Relaxed structures: Im-3m Na(100) on C2 Ni5Ge3(100)

5 cells of Na(100) on 2 of Ni5Ge3(100), with [012] along [01-1]; the film is strained by +0.7% and −5.0% in the plane and +3.6% along its normal. The learned potential PET-MAD placed the film on the substrate, for up to three pairs of terminations. DFT then relaxed up to 6 Å on each side of the interface, with the rest of the substrate held and the rest of the film rigid, and the same atoms of each slab alone.

The interface (Ge36Na30Ni60), relaxed in r2SCAN+rVV10:
126
Lattice="6.2858 6.6585 0 -6.2858 6.6585 0 0 0 38.4" pbc="T T F"
Ge -2.002 2.202 6.688
Ge -5.139 7.619 6.686
Ge 1.147 7.619 6.686
Ge -2.002 8.86 6.688
Ni 2.173 3.138 7.284
Ni -0.968 6.686 7.28
Ni 5.317 6.686 7.28
Ni 2.173 9.797 7.284
Ge -2.881 5.165 7.623
Ge 3.404 5.165 7.623
Ge 0.259 4.656 7.65
Ge 0.259 11.314 7.65
Ni -0.087 2.388 8.054
Ni -3.229 7.429 8.066
Ni 3.056 7.429 8.066
Ni -0.087 9.046 8.054
Ni -2.306 3.115 8.995
Ni -5.455 6.715 9
Ni 0.83 6.715 9
Ni -2.306 9.773 8.995
Ni 1.947 4.481 9.443
Ni -1.232 5.367 9.442
Ni 5.054 5.367 9.442
Ni 1.947 11.14 9.443
Ge 1.842 2.102 9.653
Ge -1.3 7.739 9.652
Ge 4.986 7.739 9.652
Ge 1.842 8.76 9.653
Ni -0.244 3.201 10.414
Ni -3.401 6.659 10.434
Ni 2.885 6.659 10.434
Ni -0.244 9.86 10.414
Ge -2.353 4.224 11.123
Ge 3.933 4.224 11.123
Ge 0.791 5.597 11.123
Ge 0.791 12.255 11.123
Ni 1.833 3.218 11.778
Ni -1.302 6.639 11.766
Ni 4.983 6.639 11.766
Ni 1.833 9.876 11.778
Ge -0.262 2.035 12.47
Ge -3.405 7.807 12.492
Ge 2.881 7.807 12.492
Ge -0.262 8.693 12.47
Ni -0.389 4.349 12.679
Ni -3.497 5.491 12.681
Ni 2.789 5.491 12.681
Ni -0.389 11.007 12.679
Ni -2.563 3.25 13.4
Ni -5.687 6.579 13.375
Ni 0.599 6.579 13.375
Ni -2.563 9.908 13.4
Ni 1.533 2.162 14.095
Ni -1.575 7.678 14.097
Ni 4.711 7.678 14.097
Ni 1.533 8.821 14.095
Ge 1.443 4.473 14.284
Ge -1.702 5.369 14.303
Ge 4.586 5.368 14.306
Ge 1.443 11.131 14.286
Ni -0.639 3.354 14.979
Ni -3.782 6.497 14.976
Ni 2.509 6.494 14.974
Ni -0.639 10.013 14.986
Ge 0.407 0.822 15.676
Ge 0.402 7.485 15.672
Ge -2.734 8.997 15.679
Ge 3.555 9.004 15.68
Ni 1.434 3.328 16.349
Ni -1.725 6.526 16.36
Ni 4.573 6.521 16.367
Ni 1.433 9.99 16.358
Ni -0.809 2.136 17.129
Ge -0.614 4.483 17.13
Ge -3.757 5.364 17.134
Ge 2.55 5.356 17.13
Ni -3.982 7.709 17.134
Ni 2.305 7.708 17.118
Ni -0.82 8.792 17.134
Ge -0.593 11.138 17.149
Ni -2.982 3.183 18.012
Ni -6.121 6.643 18.018
Ni 0.151 6.648 17.996
Ni -2.98 9.843 18.002
Ni 1.152 4.424 18.68
Ni -1.999 5.409 18.695
Ni 4.307 5.398 18.718
Ni 1.178 11.091 18.726
Ge 4.323 7.752 18.94
Ge 1.159 2.076 18.973
Ge -1.975 7.767 18.974
Ge 1.18 8.735 18.957
Ni -0.905 3.196 19.311
Ni 2.242 6.629 19.278
Ni -4.035 6.66 19.327
Ni -0.89 9.854 19.311
Na 2.973 3.932 20.781
Na -0.142 5.862 20.755
Na -3.217 4.061 20.881
Na -0.083 12.498 20.864
Na 3.228 7.408 21.766
Na -0.005 2.45 21.939
Na 0.176 9.132 21.867
Na -3.047 7.343 22.048
Na 0.87 5.609 23.807
Na -2.06 11.066 23.768
Na -2.129 4.248 24.728
Na 0.843 12.393 24.79
Na 1.749 2.577 25.158
Na 3.365 7.399 25.238
Na -0.655 8.281 25.251
Na -0.612 1.659 27.348
Na 0.645 5.654 27.348
Na -3.126 6.986 27.348
Na 1.903 9.649 27.348
Na -1.869 10.981 27.348
Na 1.894 2.98 29.503
Na -1.877 4.312 29.503
Na 3.151 6.975 29.503
Na -0.62 8.307 29.503
Na 0.637 12.302 29.503
Na -0.618 1.651 31.692
Na 0.639 5.646 31.692
Na -3.133 6.978 31.692
Na 1.896 9.641 31.692
Na -1.876 10.973 31.692

The strained slab of Im-3m Na(100) alone (Na30), relaxed in r2SCAN+rVV10:
30
Lattice="6.2858 6.6585 0 -6.2858 6.6585 0 0 0 24" pbc="T T F"
Na 1.906 2.999 6.575
Na -1.867 4.314 6.576
Na 3.176 6.984 6.568
Na -0.611 8.303 6.556
Na 0.658 12.32 6.563
Na -0.608 1.661 8.818
Na 0.651 5.659 8.811
Na -3.126 6.986 8.812
Na 1.897 9.641 8.805
Na -1.856 10.97 8.806
Na -1.87 4.324 10.95
Na 1.908 2.998 10.953
Na 3.163 6.983 10.956
Na -0.608 8.314 10.956
Na 0.647 12.312 10.953
Na -0.608 1.661 13.1
Na 0.649 5.656 13.1
Na -3.123 6.988 13.1
Na 1.906 9.651 13.1
Na -1.866 10.983 13.1
Na 1.897 2.982 15.255
Na -1.874 4.313 15.255
Na 3.155 6.977 15.255
Na -0.617 8.308 15.255
Na 0.64 12.304 15.255
Na -0.615 1.653 17.444
Na 0.642 5.648 17.444
Na -3.129 6.98 17.444
Na 1.899 9.643 17.444
Na -1.872 10.975 17.444

The interface (Ge36Na30Ni60), relaxed in r2SCAN+rVV10:
126
Lattice="6.2858 6.6585 0 -6.2858 6.6585 0 0 0 38.4" pbc="T T F"
Ge -1.916 2.211 6.601
Ge -1.916 8.869 6.601
Ni 2.284 3.291 7.194
Ni 2.284 9.95 7.194
Ni -1.08 6.692 7.289
Ni 5.206 6.692 7.289
Ge 0.244 4.653 7.508
Ge 0.244 11.312 7.508
Ge -3.004 5.344 7.688
Ge 3.282 5.344 7.688
Ni 0.07 2.315 7.874
Ni 0.07 8.973 7.874
Ni -3.274 7.625 7.967
Ni 3.012 7.625 7.967
Ni -2.236 3.177 8.839
Ni -5.4 6.669 8.767
Ni 0.886 6.669 8.767
Ni -2.236 9.835 8.839
Ni 1.895 4.422 9.391
Ni -1.138 5.347 9.379
Ni 1.895 11.081 9.391
Ni -1.138 12.006 9.379
Ge -1.278 7.738 9.486
Ge 5.008 7.738 9.486
Ge 1.831 2.082 9.554
Ge 1.831 8.741 9.554
Ni -0.246 3.144 10.289
Ni -3.385 6.62 10.28
Ni 2.901 6.62 10.28
Ni -0.246 9.803 10.289
Ge -2.351 4.212 10.999
Ge 3.935 4.213 10.999
Ge 0.787 5.643 10.992
Ge 0.787 12.301 10.992
Ni 1.839 3.21 11.648
Ni -1.305 6.644 11.627
Ni 4.981 6.644 11.627
Ni 1.839 9.868 11.648
Ge -0.262 2.035 12.341
Ge -0.262 8.693 12.341
Ge -3.405 7.807 12.363
Ge 2.881 7.807 12.363
Ni -0.389 4.349 12.55
Ni -3.497 5.491 12.552
Ni 2.789 5.491 12.552
Ni -0.389 11.007 12.55
Ni -5.687 6.579 13.246
Ni 0.599 6.579 13.246
Ni -2.563 3.25 13.272
Ni -2.563 9.908 13.272
Ni 1.533 2.162 13.966
Ni -1.575 7.678 13.968
Ni 4.711 7.678 13.968
Ni 1.533 8.821 13.966
Ge 1.441 4.478 14.155
Ge -1.702 5.364 14.177
Ge 4.584 5.364 14.177
Ge 1.441 11.136 14.155
Ni 2.5 6.518 14.846
Ni -0.654 3.309 14.882
Ni -3.803 6.533 14.86
Ni -0.652 9.981 14.866
Ge 0.379 0.861 15.539
Ge 0.403 7.481 15.519
Ge -2.747 8.955 15.54
Ge 3.557 8.972 15.557
Ni 1.431 3.35 16.225
Ni -1.745 6.582 16.23
Ni 4.562 6.554 16.229
Ni 1.437 10.003 16.225
Ge -0.608 4.399 17.014
Ge -3.86 5.399 16.986
Ge 2.456 5.385 16.996
Ge -0.63 11.098 16.999
Ni 2.338 7.731 17.071
Ni -4.019 7.786 17.107
Ni -0.679 8.781 17.083
Ni -0.742 2.081 17.166
Ni 0.266 6.482 17.739
Ni -2.887 9.945 17.729
Ni -2.943 3.248 17.791
Ni -6.017 6.497 17.771
Ni -1.97 5.473 18.439
Ni 4.347 5.535 18.496
Ge -2.071 7.772 18.645
Ni 1.205 4.224 18.675
Ni 1.158 10.914 18.668
Ge 4.159 7.832 18.909
Ge 1.029 8.566 18.861
Ge 0.968 1.901 19.025
Ni -4.024 6.538 19.272
Ni 2.231 6.52 19.272
Ni -1.07 9.835 19.325
Ni -1.072 3.227 19.365
Ge 3.192 4.304 20.087
Ge -3.17 4.38 20.095
Na -0.342 5.988 20.567
Na -0.198 12.728 20.683
Na -2.828 8.199 21.347
Na 0.876 9.485 21.533
Na 0.955 3.318 21.868
Na -2.024 2.457 22.002
Na 2.62 6.486 22.091
Na -3.836 5.49 22.902
Na -1.733 10.658 23.141
Na -0.505 6.911 23.853
Na 5.811 6.92 24.865
Na 1.133 9.562 25.225
Na -1.487 3.943 25.27
Na -3.248 8.237 25.265
Na 2.175 5.398 25.412
Na 0.889 2.801 27.438
Na -4.14 5.464 27.438
Na -0.368 6.796 27.438
Na 3.403 8.128 27.438
Na -1.625 10.791 27.438
Na -1.617 4.122 29.593
Na 2.155 5.454 29.593
Na 5.926 6.785 29.593
Na -2.874 8.117 29.593
Na 0.897 9.449 29.593
Na 0.896 2.793 31.781
Na -4.133 5.457 31.781
Na -0.362 6.788 31.781
Na 3.41 8.12 31.781
Na -1.619 10.783 31.781

The interface (Ge36Na30Ni60), relaxed in r2SCAN+rVV10:
126
Lattice="6.2858 6.6585 0 -6.2858 6.6585 0 0 0 38.4" pbc="T T F"
Ni 2.012 3.34 6.764
Ni -1.129 6.502 6.762
Ni 5.157 6.502 6.762
Ni 2.012 9.999 6.764
Ge -0.064 4.395 7.073
Ge -3.208 5.45 7.07
Ge 3.078 5.45 7.07
Ge -0.064 11.053 7.073
Ni -0.013 2.021 7.22
Ni -3.156 7.819 7.223
Ni 3.129 7.819 7.223
Ni -0.013 8.68 7.22
Ni -2.13 3.347 7.932
Ni -5.278 6.489 7.941
Ni 1.008 6.489 7.941
Ni -2.13 10.006 7.932
Ge 1.741 2.035 8.822
Ge -1.401 7.808 8.821
Ge 4.885 7.808 8.821
Ge 1.741 8.693 8.822
Ni 2.02 4.397 8.918
Ni -1.148 5.443 8.917
Ni 5.138 5.443 8.917
Ni 2.02 11.055 8.918
Ni -0.267 3.157 9.6
Ni -3.42 6.698 9.613
Ni 2.866 6.698 9.613
Ni -0.267 9.815 9.6
Ge -2.367 4.109 10.333
Ge 0.771 5.706 10.327
Ge -2.367 10.768 10.333
Ge 0.771 12.364 10.327
Ni 1.806 3.142 11.01
Ni -1.333 6.708 11.003
Ni 4.953 6.708 11.003
Ni 1.806 9.801 11.01
Ge -0.262 2.035 11.678
Ge -3.405 7.807 11.7
Ge 2.881 7.807 11.7
Ge -0.262 8.693 11.678
Ni -0.389 4.349 11.887
Ni -3.497 5.491 11.888
Ni 2.789 5.491 11.888
Ni -0.389 11.007 11.887
Ni -2.563 3.25 12.608
Ni -5.687 6.579 12.583
Ni 0.599 6.579 12.583
Ni -2.563 9.908 12.608
Ni 1.533 2.162 13.303
Ni -1.575 7.678 13.305
Ni 4.711 7.678 13.305
Ni 1.533 8.821 13.303
Ge 1.441 4.478 13.492
Ge -1.702 5.364 13.514
Ge 4.584 5.364 13.514
Ge 1.441 11.136 13.492
Ni -0.664 3.285 14.215
Ni -3.805 6.538 14.224
Ni 2.493 6.535 14.215
Ni -0.664 9.953 14.209
Ge 0.38 7.485 14.85
Ge 0.376 0.839 14.866
Ge -2.763 8.917 14.877
Ge 3.525 8.928 14.871
Ni 1.467 3.384 15.519
Ni 1.463 10.048 15.528
Ni -1.769 6.607 15.62
Ni 4.53 6.611 15.629
Ge -0.66 4.412 16.291
Ge -0.653 11.084 16.293
Ge -3.812 5.437 16.374
Ge 2.488 5.428 16.357
Ni -4.074 7.845 16.528
Ni 2.236 7.833 16.496
Ni -0.571 8.759 16.504
Ni -0.546 2.095 16.555
Ni -2.762 3.331 16.994
Ni 0.298 6.395 17.038
Ni -2.762 9.999 16.988
Ni -5.982 6.397 17.083
Ni 1.278 4.034 17.907
Ni -1.874 5.551 17.942
Ni 1.281 10.705 17.927
Ni 4.431 5.55 17.966
Ge -2.175 7.845 17.996
Ge 4.104 7.849 18.039
Ge 0.902 8.412 18.411
Ge 0.91 1.768 18.489
Ni -4.113 6.439 18.744
Ni 2.177 6.422 18.662
Ni -1.004 3.19 18.789
Ni -0.998 9.842 18.755
Ge -3.115 4.218 19.386
Ge 3.175 4.199 19.385
Ge 0.03 5.388 19.363
Ge 0.04 12.028 19.42
Na -1.727 7.609 20.731
Na 4.816 7.59 20.787
Na 1.174 9.58 21.034
Na 1.369 2.849 21.23
Na 1.797 6.237 21.47
Na -1.459 4.331 21.828
Na -4.547 6.062 21.867
Na -1.637 10.991 22.029
Na -0.381 7.507 23.812
Na 3.002 8.585 23.789
Na -0.385 0.78 24.771
Na -3.333 8.564 24.812
Na 2.122 5.38 24.893
Na 0.541 10.584 24.973
Na -1.886 4.753 25.266
Na 0.661 3.371 27.302
Na 4.432 4.703 27.302
Na -4.368 6.034 27.302
Na -0.597 7.366 27.302
Na 3.175 8.698 27.302
Na -0.588 0.697 29.456
Na -1.845 4.692 29.456
Na 1.926 6.024 29.456
Na -3.102 8.687 29.456
Na 0.669 10.019 29.456
Na 0.667 3.363 31.645
Na -4.361 6.026 31.645
Na -0.59 7.358 31.645
Na 3.182 8.69 31.645
Na -1.847 11.353 31.645
